Relaxed crystal structures

CsLuSe2 (P-6m2), relaxed in r2SCAN+rVV10:
{"group": "P-6m2", "cell": {"a": 4.102, "c": 41.787}, "sites": [["Cs", "2i", "2/3", "1/3", 0.1025], ["Cs", "2h", "1/3", "2/3", 0.3012], ["Cs", "1f", "2/3", "1/3", 0.5], ["Lu", "1a", 0, 0, 0], ["Lu", "2g", 0, 0, 0.2019], ["Lu", "2g", 0, 0, 0.4006], ["Se", "2h", "1/3", "2/3", 0.0396], ["Se", "2h", "1/3", "2/3", 0.1652], ["Se", "2i", "2/3", "1/3", 0.2386], ["Se", "2i", "2/3", "1/3", 0.3639], ["Se", "2h", "1/3", "2/3", 0.4373]]}
